Relaxed point defects in Si3N4 (P63/m)

Each is one defect in a periodic cell, named by the atoms that it adds and removes. Nearby atoms may have rearranged, and its site needn't be the most stable one. Unless it was free, the lattice is the bulk crystal's, which may come from another functional.

P in place of one Si atom (N96PSi71, charge +1), relaxed in r2SCAN:
168
Lattice="0 13.1733 0 11.4084 6.5866 0 -3.8028 6.5866 -11.6229" pbc="T T T"
N -2.481 8.586 -10.896
N 1.018 11.005 -10.896
N 3.806 10.973 -10.897
Si -2.186 11.643 -10.896
Si 5.4 11.636 -10.896
Si 2.428 12.018 -10.896
N -2.413 13.353 -10.895
N 5.227 13.371 -10.896
N 1.385 15.149 -10.897
Si -0.206 15.846 -10.895
P 7.414 15.847 -10.895
N 7.605 17.487 -10.896
N -2.781 17.578 -10.897
N -0.003 17.565 -10.895
N 4.82 17.576 -10.897
Si 1.589 18.24 -10.898
Si -1.386 18.601 -10.896
Si 6.205 18.595 -10.896
N 1.406 19.964 -10.898
N 5.174 21.718 -10.897
Si 3.591 22.43 -10.898
N -0.009 8.781 -9.461
Si 5.179 14.322 -9.46
N 6.629 15.366 -9.518
N 6.211 19.54 -9.451
N -1.428 6.389 -9.45
Si -1.59 8.107 -9.426
N 2.779 8.766 -9.444
Si 0.217 10.499 -9.444
N -1.378 11.192 -9.442
N 6.236 11.196 -9.445
N 2.405 12.969 -9.444
Si -2.42 14.321 -9.441
Si 2.215 14.692 -9.444
N -1.015 15.337 -9.445
N 3.816 15.371 -9.447
Si 4.006 17.091 -9.441
N 2.428 17.793 -9.444
Si 1.383 20.912 -9.446
Si 6.018 21.273 -9.447
N 7.61 21.948 -9.447
Si 7.82 23.665 -9.444
Si -1.387 5.432 -7.99
N -2.431 8.556 -7.991
Si 3.597 9.263 -7.992
N 1.019 11 -7.994
N 3.812 10.982 -7.991
Si -2.202 11.663 -7.984
Si 5.405 11.655 -7.994
Si 2.427 12.017 -7.99
N -2.386 13.381 -7.985
N 5.251 13.394 -8.007
N 1.379 15.146 -7.994
Si -0.209 15.847 -7.99
Si 7.415 15.866 -7.99
N -0.004 17.567 -7.995
N 4.828 17.576 -7.994
N 7.611 17.571 -8.008
Si 1.588 18.243 -7.99
Si 6.222 18.605 -7.988
N 1.404 19.967 -7.993
N 5.179 21.719 -7.997
N 8.625 24.168 -7.993
N 6.59 15.361 -6.559
N -1.412 6.382 -6.538
Si 1.386 7.745 -6.54
Si -1.587 8.104 -6.53
N 0.001 8.784 -6.545
N 2.787 8.766 -6.539
Si 0.211 10.501 -6.538
Si 7.817 10.499 -6.538
N -1.376 11.204 -6.536
N 6.235 11.208 -6.54
N 2.4 12.968 -6.539
Si 5.188 14.336 -6.545
Si 2.21 14.692 -6.54
N -1.014 15.351 -6.531
N 3.803 15.369 -6.541
Si 4.012 17.086 -6.537
N 2.429 17.794 -6.54
N 6.199 19.552 -6.541
Si 8.991 20.92 -6.531
Si 6.016 21.279 -6.539
N 7.607 21.956 -6.538
N 0.002 4.395 -5.078
Si 1.594 5.072 -5.086
Si -1.383 5.431 -5.085
N 1.411 6.796 -5.087
N 5.181 8.557 -5.087
Si 3.597 9.263 -5.084
N 1.019 10.999 -5.087
N 3.807 10.981 -5.083
N 8.626 10.996 -5.084
Si 5.398 11.659 -5.087
Si 2.424 12.016 -5.085
N 5.219 13.387 -5.094
N 1.376 15.143 -5.084
N 8.981 15.142 -5.084
Si -0.206 15.853 -5.08
Si 7.399 15.854 -5.09
N 4.821 17.585 -5.085
N 7.609 17.569 -5.093
Si 9.201 18.246 -5.081
Si 6.224 18.606 -5.085
N 9.023 19.973 -5.074
N -1.014 2.186 -3.611
N 2.428 4.616 -3.632
N 6.203 6.381 -3.631
Si 1.385 7.746 -3.635
Si 6.014 8.106 -3.633
N 0.001 8.784 -3.633
N 2.789 8.764 -3.63
N 7.607 8.782 -3.627
Si 0.212 10.501 -3.634
Si 7.815 10.499 -3.633
N 6.233 11.209 -3.632
N 2.392 12.968 -3.631
N 9.999 12.966 -3.63
Si 5.189 14.331 -3.636
Si 2.215 14.69 -3.639
Si 9.818 14.692 -3.63
N 3.803 15.369 -3.628
N 6.589 15.355 -3.638
Si 4.014 17.086 -3.632
N 10.036 17.793 -3.629
Si 8.991 20.922 -3.624
Si -0.191 2.692 -2.179
N 0.005 4.397 -2.161
Si 1.6 5.076 -2.184
Si 6.228 5.431 -2.179
N 1.416 6.793 -2.181
N 5.183 8.56 -2.177
Si 3.594 9.26 -2.176
N 1.019 10.995 -2.178
N 3.799 10.98 -2.171
N 8.632 10.989 -2.176
Si 5.392 11.657 -2.182
Si 2.417 12.018 -2.18
Si 10.026 12.019 -2.181
N 5.208 13.382 -2.182
N 1.373 15.142 -2.178
N 8.98 15.133 -2.174
Si 7.399 15.849 -2.181
N 4.821 17.586 -2.176
N 7.613 17.569 -2.181
Si 9.208 18.241 -2.174
N 9.053 19.979 -2.161
Si 4.02 3.911 -0.725
N 2.425 4.604 -0.728
N 6.208 6.382 -0.726
Si 1.383 7.735 -0.727
Si 8.983 7.735 -0.71
Si 6.018 8.105 -0.727
N 0.003 8.775 -0.724
N 2.788 8.75 -0.721
N 7.62 8.784 -0.723
N 10.433 8.779 -0.65
Si 0.215 10.492 -0.726
Si 7.81 10.504 -0.73
N 6.232 11.207 -0.728
N 2.374 12.975 -0.72
N 10.014 12.953 -0.718
Si 5.186 14.325 -0.727
Si 2.213 14.692 -0.743
Si 9.821 14.686 -0.724
N 3.794 15.367 -0.711
N 6.582 15.352 -0.73
N 10.038 17.782 -0.724

P in place of one Si atom (N48PSi35, charge -1), relaxed in HSE06:
84
Lattice="3.8028 -6.5866 5.8114 -7.6056 0 5.8114 -3.8028 -6.5866 -5.8114" pbc="T T T"
N -2.787 -8.761 -2.175
N -6.264 -6.392 -2.163
N -2.393 -4.581 -2.204
N -4.791 -4.431 -0.778
N -0.965 -11.192 -0.673
Si -3.596 -9.236 -0.714
N -5.192 -8.546 -0.727
N -9.005 -6.784 -0.725
N -1.463 -6.766 -0.734
Si -6.205 -5.426 -0.728
Si -1.592 -5.056 -0.736
N -1.382 -1.943 -0.734
P -0.152 -11.889 0.725
N -7.611 -8.769 0.733
N -2.814 -8.725 0.727
N 0.006 -8.667 0.73
Si -6.019 -8.097 0.735
Si -1.337 -7.759 0.727
Si -8.993 -7.73 0.735
N -6.185 -6.37 0.728
N -2.418 -4.579 0.716
Si -4.011 -3.909 0.693
N -3.815 -2.195 0.715
Si -2.227 -1.519 0.718
N -0.961 -11.196 2.127
Si -2.485 -12.037 2.192
Si -5.404 -11.634 2.188
N -3.813 -10.952 2.193
Si -3.597 -9.23 2.171
N -5.195 -8.547 2.192
N -9 -6.787 2.193
N -1.472 -6.766 2.184
Si -6.203 -5.425 2.183
Si 1.389 -5.418 2.176
Si -9.14 -5.053 2.186
Si -1.598 -5.058 2.174
N -7.571 -4.37 2.17
N -4.803 -4.409 2.164
N -0.004 -4.378 2.177
Si 0.208 -2.666 2.18
Si -7.397 -2.644 2.175
N -1.377 -1.943 2.176
Si -0.194 -10.515 3.538
N -2.777 -8.767 3.625
N -0.02 -8.798 3.624
Si 1.569 -8.118 3.603
Si -1.382 -7.73 3.61
N -6.193 -6.368 3.638
N 1.332 -6.397 3.61
N -2.428 -4.583 3.632
Si -4.015 -3.897 3.628
N -6.586 -2.159 3.635
N -3.813 -2.186 3.615
Si -2.225 -1.519 3.633
Si -5.186 -1.142 3.632
N -6.206 -11.187 3.656
Si -7.803 -10.504 3.729
N -7.615 -8.786 3.654
Si -6.024 -8.104 3.661
Si -8.987 -7.735 3.656
Si -5.338 -11.638 5.085
N -3.769 -10.956 5.1
Si -3.592 -9.231 5.084
N -5.162 -8.536 5.09
N -1.424 -6.778 5.076
Si 1.315 -5.457 5.063
Si -6.211 -5.411 5.096
Si -1.606 -5.051 5.082
N -7.604 -4.375 5.077
N -4.816 -4.377 5.087
N -0.014 -4.367 5.079
Si -7.402 -2.659 5.084
N -6.188 -11.202 6.54
N -2.773 -8.748 6.537
Si -6.079 -8.101 6.538
Si -1.378 -7.723 6.531
N 1.266 -6.391 6.536
N -6.107 -6.325 6.538
N -2.436 -4.603 6.545
N -6.579 -2.182 6.539
Si -4.026 -3.899 6.571
N -5.163 -8.534 7.987
N -1.42 -6.775 7.992
N -4.808 -4.395 8.053

P in place of one Si atom (N48PSi35, charge -2, atomic moments summing to 0.5 μB), loosely relaxed in HSE06:
84
Lattice="3.8028 -6.5866 5.8114 -7.6056 0 5.8114 -3.8028 -6.5866 -5.8114" pbc="T T T"
N -2.799 -8.727 -2.19
N -6.276 -6.393 -2.173
N -2.386 -4.582 -2.182
N -1.098 -11.06 -0.809
Si -3.578 -9.262 -0.728
N -5.179 -8.545 -0.738
N -9.01 -6.782 -0.728
N -1.447 -6.77 -0.729
Si -6.219 -5.429 -0.735
Si -1.581 -5.061 -0.727
N -4.798 -4.437 -0.749
N -1.38 -1.94 -0.738
N -7.596 -8.772 0.701
N -2.82 -8.723 0.721
Si -6.007 -8.1 0.723
Si -1.334 -7.774 0.727
Si -8.97 -7.728 0.735
N -6.181 -6.373 0.723
N -2.414 -4.589 0.722
Si -4.006 -3.914 0.702
N -3.815 -2.198 0.714
Si -2.231 -1.502 0.71
N 0.017 -8.662 0.755
P 0.004 -12.109 1.048
Si -2.488 -12.027 2.173
Si -5.419 -11.635 2.182
N -0.971 -11.19 2.18
N -3.826 -10.955 2.185
Si -3.596 -9.238 2.164
N -5.187 -8.544 2.184
N -8.902 -6.805 2.202
N -1.48 -6.772 2.183
Si -6.206 -5.434 2.184
Si 1.401 -5.412 2.177
Si -9.14 -5.081 2.199
Si -1.59 -5.062 2.179
N -7.562 -4.378 2.199
N -4.803 -4.417 2.162
N -0.001 -4.372 2.173
Si -7.396 -2.658 2.178
Si 0.21 -2.657 2.175
N -1.385 -1.951 2.166
N -6.225 -11.192 3.638
Si -0.196 -10.528 3.576
N -7.6 -8.789 3.634
N -2.775 -8.778 3.622
N -0.021 -8.813 3.639
Si 1.563 -8.114 3.597
Si -1.379 -7.741 3.606
N -6.174 -6.373 3.639
N 1.305 -6.41 3.594
N -2.435 -4.591 3.627
Si -4.013 -3.897 3.615
N -6.583 -2.159 3.634
N -3.811 -2.187 3.605
Si -2.221 -1.516 3.627
Si -5.185 -1.139 3.631
Si -7.85 -10.511 3.709
Si -6.023 -8.112 3.655
Si -8.965 -7.747 3.658
Si 1.355 -5.411 5.04
Si -5.379 -11.628 5.084
N -3.786 -10.966 5.092
Si -3.594 -9.246 5.081
N -5.157 -8.536 5.088
N -1.444 -6.793 5.071
Si -6.203 -5.415 5.093
Si -1.611 -5.063 5.078
N -7.595 -4.374 5.087
N -4.815 -4.375 5.065
N -0.044 -4.38 5.076
Si -7.4 -2.655 5.084
N -2.772 -8.761 6.536
Si -6.074 -8.099 6.539
Si -1.38 -7.729 6.528
N 1.267 -6.384 6.524
N -6.1 -6.325 6.533
N -2.444 -4.615 6.532
Si -4.023 -3.9 6.542
N -6.573 -2.17 6.535
N -6.152 -11.216 6.565
N -5.156 -8.536 7.987
N -1.427 -6.779 7.987
N -4.808 -4.385 7.989

P in place of one Si atom (N48PSi35, charge -3), loosely relaxed in HSE06:
84
Lattice="3.8028 -6.5866 5.8114 -7.6056 0 5.8114 -3.8028 -6.5866 -5.8114" pbc="T T T"
N -2.787 -8.756 -2.171
N -6.254 -6.409 -2.171
N -2.429 -4.58 -2.152
N -0.973 -11.161 -0.761
Si -3.594 -9.24 -0.707
N -5.188 -8.548 -0.723
N -8.815 -6.831 -0.739
N -1.464 -6.76 -0.721
Si -6.248 -5.415 -0.745
Si -1.605 -5.048 -0.719
N -4.813 -4.43 -0.684
N -1.379 -1.939 -0.72
N -7.587 -8.786 0.747
N -2.826 -8.711 0.728
N 0.014 -8.645 0.724
Si -6.003 -8.09 0.746
Si -1.34 -7.771 0.734
Si -8.948 -7.721 0.733
N -6.198 -6.37 0.735
N -2.416 -4.584 0.747
Si -4.017 -3.918 0.731
N -3.81 -2.2 0.747
Si -2.23 -1.488 0.73
N -3.847 -10.976 2.138
Si -2.42 -11.971 2.202
Si -5.408 -11.638 2.157
Si -3.567 -9.278 2.183
N -5.166 -8.534 2.192
N -9 -6.779 2.203
N -1.467 -6.774 2.194
Si -6.227 -5.429 2.188
Si 1.393 -5.419 2.184
Si -1.585 -5.068 2.184
Si -9.196 -5.028 2.212
N -7.585 -4.37 2.219
N -4.811 -4.428 2.193
N 0.002 -4.372 2.181
Si -7.401 -2.651 2.186
Si 0.216 -2.657 2.178
N -1.369 -1.945 2.177
N -1.178 -10.938 2.33
N -6.196 -11.115 3.565
Si -0.264 -10.504 3.59
N -7.618 -8.771 3.636
N -2.811 -8.731 3.65
Si 1.56 -8.105 3.622
Si -1.39 -7.746 3.624
N -6.201 -6.372 3.646
N 1.331 -6.385 3.622
N -2.426 -4.608 3.633
Si -4.008 -3.919 3.631
N -6.575 -2.154 3.644
N -3.793 -2.223 3.596
Si -2.221 -1.511 3.635
Si -5.147 -1.156 3.633
Si -7.804 -10.496 3.665
N -0.014 -8.776 3.69
Si -6.015 -8.113 3.657
Si -8.986 -7.724 3.661
Si -5.492 -11.708 5.079
N -3.831 -10.987 5.051
Si -3.616 -9.282 5.085
N -5.163 -8.522 5.097
N -1.431 -6.789 5.086
Si -6.222 -5.415 5.1
Si 1.34 -5.429 5.091
Si -1.597 -5.067 5.077
N -7.606 -4.366 5.1
N -4.825 -4.381 5.079
N -0.019 -4.367 5.066
Si -7.397 -2.645 5.092
P -7.468 -12.169 6.003
N -2.782 -8.767 6.54
Si -6.073 -8.106 6.545
Si -1.383 -7.739 6.539
N 1.258 -6.379 6.545
N -6.105 -6.322 6.544
N -2.453 -4.633 6.509
Si -4.02 -3.905 6.548
N -6.557 -2.172 6.54
N -6.129 -11.152 6.587
N -5.158 -8.514 8.007
N -1.442 -6.79 7.993
N -4.826 -4.379 8.001

Se in place of one Si atom (N48SeSi35), loosely relaxed in r2SCAN:
84
Lattice="3.8028 -6.5866 5.8114 -7.6056 0 5.8114 -3.8028 -6.5866 -5.8114" pbc="T T T"
N -2.781 -8.772 -2.172
N -6.283 -6.396 -2.151
N -2.383 -4.581 -2.197
N -4.782 -4.436 -0.763
N -1.019 -11.177 -0.736
Si -3.599 -9.232 -0.711
N -5.19 -8.543 -0.728
N -9.024 -6.778 -0.721
N -1.456 -6.77 -0.733
Si -6.194 -5.429 -0.716
Si -1.584 -5.062 -0.722
N -1.372 -1.93 -0.733
Se -0.175 -11.905 0.724
N -7.606 -8.77 0.729
N -2.809 -8.734 0.726
N 0.001 -8.702 0.729
Si -6.014 -8.096 0.734
Si -1.334 -7.768 0.728
Si -8.981 -7.738 0.734
N -6.188 -6.372 0.733
N -2.409 -4.571 0.721
Si -4.003 -3.91 0.706
N -3.816 -2.191 0.719
Si -2.228 -1.539 0.719
Si -2.543 -12.05 2.215
Si -5.421 -11.636 2.18
N -1.008 -11.188 2.194
N -3.834 -10.946 2.19
Si -3.598 -9.222 2.17
N -5.193 -8.547 2.189
N -9.024 -6.782 2.188
N -1.46 -6.77 2.183
Si -6.187 -5.426 2.184
Si 1.382 -5.426 2.163
Si -9.1 -5.051 2.218
Si -1.597 -5.063 2.176
N -7.55 -4.364 2.175
N -4.798 -4.407 2.166
N -0.004 -4.38 2.177
Si 0.21 -2.671 2.184
Si -7.393 -2.636 2.176
N -1.368 -1.929 2.178
Si -0.171 -10.502 3.586
N -7.614 -8.778 3.64
N -2.772 -8.766 3.623
N -0.014 -8.796 3.633
Si 1.576 -8.118 3.601
Si -1.379 -7.729 3.61
N -6.191 -6.369 3.634
N 1.319 -6.401 3.6
N -2.432 -4.586 3.63
Si -4.016 -3.897 3.628
N -6.586 -2.152 3.635
N -3.812 -2.186 3.617
Si -2.226 -1.522 3.638
Si -5.185 -1.143 3.631
N -6.211 -11.188 3.656
Si -7.794 -10.486 3.682
Si -6.018 -8.099 3.654
Si -8.993 -7.735 3.657
Si 1.254 -5.469 5.041
Si -5.302 -11.634 5.057
N -3.75 -10.949 5.094
Si -3.588 -9.221 5.083
N -5.166 -8.546 5.084
N -1.406 -6.776 5.078
Si -6.213 -5.418 5.091
Si -1.625 -5.053 5.081
N -7.601 -4.376 5.08
N -4.825 -4.375 5.082
N -0.036 -4.365 5.084
Si -7.396 -2.662 5.083
N -6.121 -11.176 6.542
N -2.774 -8.741 6.536
Si -6.084 -8.114 6.534
Si -1.384 -7.724 6.531
N 1.33 -6.381 6.537
N -6.121 -6.339 6.53
N -2.449 -4.609 6.543
N -6.586 -2.163 6.542
Si -4.032 -3.899 6.556
N -5.166 -8.542 7.986
N -1.403 -6.772 7.99
N -4.818 -4.395 8.036

Se in place of one Si atom (N48SeSi35, charge -2), loosely relaxed in r2SCAN:
84
Lattice="3.8028 -6.5866 5.8114 -7.6056 0 5.8114 -3.8028 -6.5866 -5.8114" pbc="T T T"
N -2.781 -8.764 -2.173
N -6.233 -6.408 -2.168
N -2.443 -4.586 -2.203
N -1.047 -11.124 -0.737
Si -3.596 -9.229 -0.707
N -5.191 -8.552 -0.73
N -8.859 -6.811 -0.748
N -1.46 -6.762 -0.737
Si -6.166 -5.425 -0.741
Si -1.62 -5.051 -0.74
N -4.766 -4.435 -0.684
N -1.38 -1.943 -0.719
Se 0.022 -12.268 0.334
N -7.583 -8.789 0.736
N -2.824 -8.703 0.723
N 0.008 -8.671 0.721
Si -5.993 -8.099 0.743
Si -1.336 -7.768 0.73
Si -8.938 -7.737 0.721
N -6.185 -6.375 0.735
N -2.404 -4.575 0.737
Si -4 -3.914 0.738
Si -2.238 -1.507 0.73
N -3.815 -2.195 0.752
Si -2.458 -11.957 2.222
Si -5.436 -11.657 2.171
N -3.885 -10.976 2.155
Si -3.554 -9.28 2.18
N -5.179 -8.557 2.194
N -9.003 -6.789 2.183
N -1.446 -6.766 2.188
Si -6.213 -5.428 2.183
Si 1.392 -5.421 2.178
Si -1.585 -5.064 2.179
Si -9.169 -5.046 2.195
N -7.582 -4.367 2.188
N -4.81 -4.418 2.19
N 0.006 -4.373 2.178
Si 0.218 -2.661 2.18
Si -7.403 -2.642 2.186
N -1.366 -1.946 2.172
N -1.301 -10.824 2.382
N -6.217 -11.204 3.641
Si -0.27 -10.473 3.587
N -7.612 -8.783 3.636
N -2.822 -8.682 3.644
Si 1.564 -8.104 3.623
Si -1.386 -7.725 3.622
N -6.201 -6.375 3.639
N 1.332 -6.384 3.617
N -2.432 -4.606 3.634
Si -4.014 -3.915 3.635
N -6.581 -2.156 3.645
N -3.795 -2.215 3.604
Si -2.217 -1.515 3.632
Si -5.157 -1.163 3.625
Si -7.804 -10.501 3.694
N -0.012 -8.758 3.696
Si -6.01 -8.114 3.655
Si -8.983 -7.733 3.653
Si -5.279 -11.667 5.034
N -3.724 -10.947 5.043
Si -3.592 -9.223 5.081
N -5.172 -8.547 5.1
N -1.415 -6.775 5.093
Si -6.226 -5.417 5.093
Si 1.277 -5.436 5.076
Si -1.621 -5.06 5.088
N -7.617 -4.375 5.081
N -4.836 -4.373 5.084
N -0.045 -4.357 5.074
Si -7.402 -2.658 5.088
N -6.067 -11.236 6.488
N -2.784 -8.749 6.545
Si -6.084 -8.108 6.542
Si -1.384 -7.735 6.537
N 1.296 -6.375 6.544
N -6.106 -6.327 6.538
N -2.475 -4.643 6.532
N -6.564 -2.161 6.535
Si -4.033 -3.907 6.557
N -5.169 -8.527 8.002
N -1.434 -6.795 7.993
N -4.82 -4.385 8.026

Se in place of one Si atom (N48SeSi35, charge -4), loosely relaxed in r2SCAN:
84
Lattice="3.8028 -6.5866 5.8114 -7.6056 0 5.8114 -3.8028 -6.5866 -5.8114" pbc="T T T"
Se -3.534 -6.166 -5.078
N -2.822 -8.68 -2.209
N -6.204 -6.405 -2.186
N -2.435 -4.585 -2.194
N -1.311 -10.808 -0.888
N -8.793 -6.772 -0.81
Si -6.175 -5.421 -0.756
Si -3.556 -9.278 -0.727
N -5.192 -8.571 -0.736
N -1.456 -6.781 -0.718
Si -1.62 -5.076 -0.738
N -4.769 -4.424 -0.7
N -1.376 -1.968 -0.717
N -7.652 -8.719 0.704
N -2.838 -8.694 0.725
Si -6.039 -8.101 0.721
Si -1.342 -7.786 0.737
Si -9.111 -7.611 0.726
N -6.151 -6.361 0.72
N -2.407 -4.588 0.736
Si -3.998 -3.912 0.723
N -3.82 -2.193 0.732
Si -2.246 -1.488 0.719
N 0.025 -8.645 0.766
N -1.385 -1.984 2.149
Si -2.449 -11.958 2.189
Si -5.475 -11.641 2.181
N -3.902 -10.983 2.171
Si -3.572 -9.287 2.167
N -5.196 -8.564 2.176
N -1.464 -6.775 2.192
Si -6.207 -5.433 2.177
Si 1.425 -5.407 2.197
Si -9.127 -5.061 2.217
Si -1.588 -5.075 2.187
N -4.807 -4.406 2.172
N 0 -4.398 2.205
N -7.549 -4.347 2.21
Si 0.214 -2.684 2.175
Si -7.386 -2.634 2.191
N -8.789 -6.764 2.26
N -1.309 -10.807 2.365
Si -0.268 -10.478 3.564
N -7.586 -8.772 3.637
N -2.835 -8.686 3.636
Si -6.01 -8.113 3.641
Si 1.571 -8.1 3.626
Si -1.394 -7.732 3.623
N -6.137 -6.37 3.641
N 1.37 -6.394 3.621
N -2.45 -4.618 3.628
Si -4.015 -3.904 3.618
N -3.789 -2.207 3.572
Si -2.2 -1.518 3.624
Si -5.142 -1.145 3.616
N -6.267 -11.21 3.655
Si -7.878 -10.477 3.721
N -0.011 -8.758 3.696
Si -8.953 -7.74 3.656
N -6.571 -2.15 3.655
Si -5.314 -11.649 5.039
N -3.738 -10.938 5.048
Si -3.595 -9.223 5.08
N -5.17 -8.543 5.099
N -1.458 -6.779 5.085
Si -6.201 -5.417 5.091
Si 1.35 -5.373 5.07
Si -1.643 -5.055 5.096
N -7.62 -4.409 5.065
N -4.835 -4.356 5.058
N -0.089 -4.384 5.089
Si -7.395 -2.695 5.091
N -6.059 -11.314 6.532
N -2.781 -8.746 6.541
Si -6.071 -8.093 6.549
Si -1.384 -7.724 6.527
N 1.252 -6.372 6.534
N -6.081 -6.317 6.54
N -2.503 -4.614 6.531
Si -4.063 -3.834 6.541
N -6.523 -2.333 6.534
N -5.154 -8.529 8.004
N -1.458 -6.788 7.975
N -4.811 -4.367 7.987

Se in place of one Si atom (N48SeSi35, charge -3, atomic moments summing to 0.7 μB), loosely relaxed in r2SCAN:
84
Lattice="3.8028 -6.5866 5.8114 -7.6056 0 5.8114 -3.8028 -6.5866 -5.8114" pbc="T T T"
N -2.807 -8.704 -2.202
N -6.222 -6.407 -2.181
N -2.446 -4.599 -2.209
N -1.258 -10.852 -0.867
N -8.884 -6.807 -0.761
Si -6.174 -5.424 -0.751
Si -3.561 -9.269 -0.726
N -5.177 -8.565 -0.745
N -1.444 -6.771 -0.737
Si -1.618 -5.064 -0.746
N -4.772 -4.428 -0.694
N -1.379 -1.961 -0.724
Se 0.08 -12.484 0.69
N -7.576 -8.78 0.701
N -2.83 -8.695 0.717
N 0.021 -8.661 0.748
Si -5.979 -8.108 0.725
Si -1.335 -7.781 0.728
Si -8.944 -7.729 0.719
N -6.167 -6.375 0.721
N -2.404 -4.584 0.73
Si -3.996 -3.912 0.726
N -3.818 -2.192 0.738
Si -2.241 -1.498 0.715
Si -2.467 -11.956 2.204
Si -5.47 -11.658 2.179
N -3.909 -10.99 2.162
Si -3.537 -9.3 2.172
N -5.168 -8.566 2.182
N -8.904 -6.799 2.193
N -1.451 -6.771 2.186
Si -6.203 -5.434 2.176
Si 1.415 -5.41 2.18
Si -9.146 -5.069 2.201
Si -1.581 -5.068 2.178
N -7.563 -4.371 2.201
N -4.806 -4.411 2.174
N 0.008 -4.378 2.18
Si -7.398 -2.65 2.184
Si 0.219 -2.663 2.172
N -1.38 -1.972 2.151
N -1.358 -10.766 2.391
Si -0.274 -10.469 3.574
N -7.589 -8.768 3.609
N -2.827 -8.684 3.645
Si -6.002 -8.116 3.637
Si 1.571 -8.099 3.618
Si -8.964 -7.742 3.647
Si -1.388 -7.73 3.62
N -6.165 -6.374 3.634
N 1.362 -6.39 3.609
N -2.442 -4.615 3.625
Si -4.012 -3.908 3.619
N -6.578 -2.163 3.643
N -3.791 -2.207 3.591
Si -2.203 -1.52 3.622
Si -5.16 -1.162 3.619
N -6.267 -11.227 3.65
Si -7.866 -10.478 3.7
N -0.007 -8.758 3.696
Si -5.322 -11.662 5.04
N -3.747 -10.955 5.047
Si 1.34 -5.377 5.049
Si -3.598 -9.231 5.077
N -5.173 -8.551 5.094
N -1.436 -6.786 5.088
Si -6.215 -5.419 5.086
Si -1.63 -5.068 5.086
N -7.616 -4.385 5.073
N -4.837 -4.364 5.06
N -0.077 -4.38 5.079
Si -7.396 -2.668 5.087
N -6.066 -11.289 6.52
N -2.783 -8.76 6.54
Si -6.075 -8.102 6.541
Si -1.39 -7.736 6.53
N 1.314 -6.365 6.53
N -6.091 -6.324 6.532
N -2.49 -4.652 6.526
Si -4.036 -3.895 6.533
N -6.539 -2.207 6.53
N -5.16 -8.535 7.999
N -1.446 -6.8 7.985
N -4.815 -4.368 7.979

Se in place of one Si atom (N48SeSi35, charge -1, atomic moments summing to 0.7 μB), loosely relaxed in r2SCAN:
84
Lattice="3.8028 -6.5866 5.8114 -7.6056 0 5.8114 -3.8028 -6.5866 -5.8114" pbc="T T T"
N -2.796 -8.741 -2.183
N -6.287 -6.396 -2.161
N -2.381 -4.597 -2.191
N -1.143 -11.035 -0.836
N -4.789 -4.44 -0.754
Si -3.588 -9.253 -0.719
N -5.184 -8.544 -0.737
N -9.019 -6.783 -0.72
N -1.441 -6.776 -0.729
Si -6.206 -5.432 -0.724
Si -1.579 -5.069 -0.72
N -1.373 -1.936 -0.734
N -7.594 -8.777 0.706
N -2.814 -8.727 0.723
N 0.013 -8.692 0.749
Si -6.006 -8.101 0.724
Si -1.33 -7.779 0.729
Si -8.961 -7.739 0.738
N -6.181 -6.375 0.729
N -2.408 -4.58 0.721
Si -4 -3.912 0.701
N -3.817 -2.194 0.715
Si -2.234 -1.522 0.712
Se -0.059 -12.116 0.947
Si -2.542 -12.037 2.197
Si -5.437 -11.639 2.185
N -1.028 -11.165 2.21
N -3.849 -10.949 2.19
Si -3.598 -9.23 2.163
N -5.189 -8.548 2.183
N -8.939 -6.797 2.199
N -1.467 -6.776 2.185
Si -6.177 -5.435 2.185
Si 1.394 -5.424 2.162
Si -9.074 -5.068 2.23
Si -1.592 -5.067 2.178
N -7.526 -4.366 2.2
N -4.79 -4.412 2.158
N -0.001 -4.379 2.174
Si 0.21 -2.666 2.181
Si -7.388 -2.642 2.179
N -1.379 -1.943 2.168
Si -0.176 -10.516 3.589
N -7.605 -8.781 3.624
N -2.771 -8.779 3.62
N -0.012 -8.807 3.641
Si -6.021 -8.111 3.649
Si 1.573 -8.114 3.598
Si -1.377 -7.741 3.61
N -6.171 -6.376 3.635
N 1.305 -6.411 3.59
N -2.435 -4.594 3.627
Si -4.012 -3.898 3.617
N -6.582 -2.153 3.638
N -3.811 -2.188 3.609
Si -2.223 -1.52 3.631
Si -5.183 -1.143 3.632
N -6.234 -11.196 3.654
Si -7.844 -10.495 3.684
Si -8.975 -7.746 3.658
Si 1.306 -5.421 5.027
Si -5.339 -11.632 5.067
N -3.767 -10.958 5.093
Si -3.59 -9.234 5.08
N -5.163 -8.549 5.082
N -1.429 -6.789 5.075
Si -6.204 -5.419 5.087
Si -1.625 -5.064 5.08
N -7.596 -4.377 5.085
N -4.821 -4.373 5.064
N -0.057 -4.376 5.082
Si -7.395 -2.66 5.086
N -2.774 -8.754 6.535
Si -6.077 -8.113 6.535
Si -1.387 -7.729 6.528
N 1.318 -6.379 6.53
N -6.109 -6.339 6.523
N -2.454 -4.622 6.537
Si -4.029 -3.904 6.538
N -6.58 -2.158 6.542
N -6.083 -11.21 6.581
N -5.157 -8.545 7.986
N -1.414 -6.778 7.987
N -4.819 -4.387 7.99
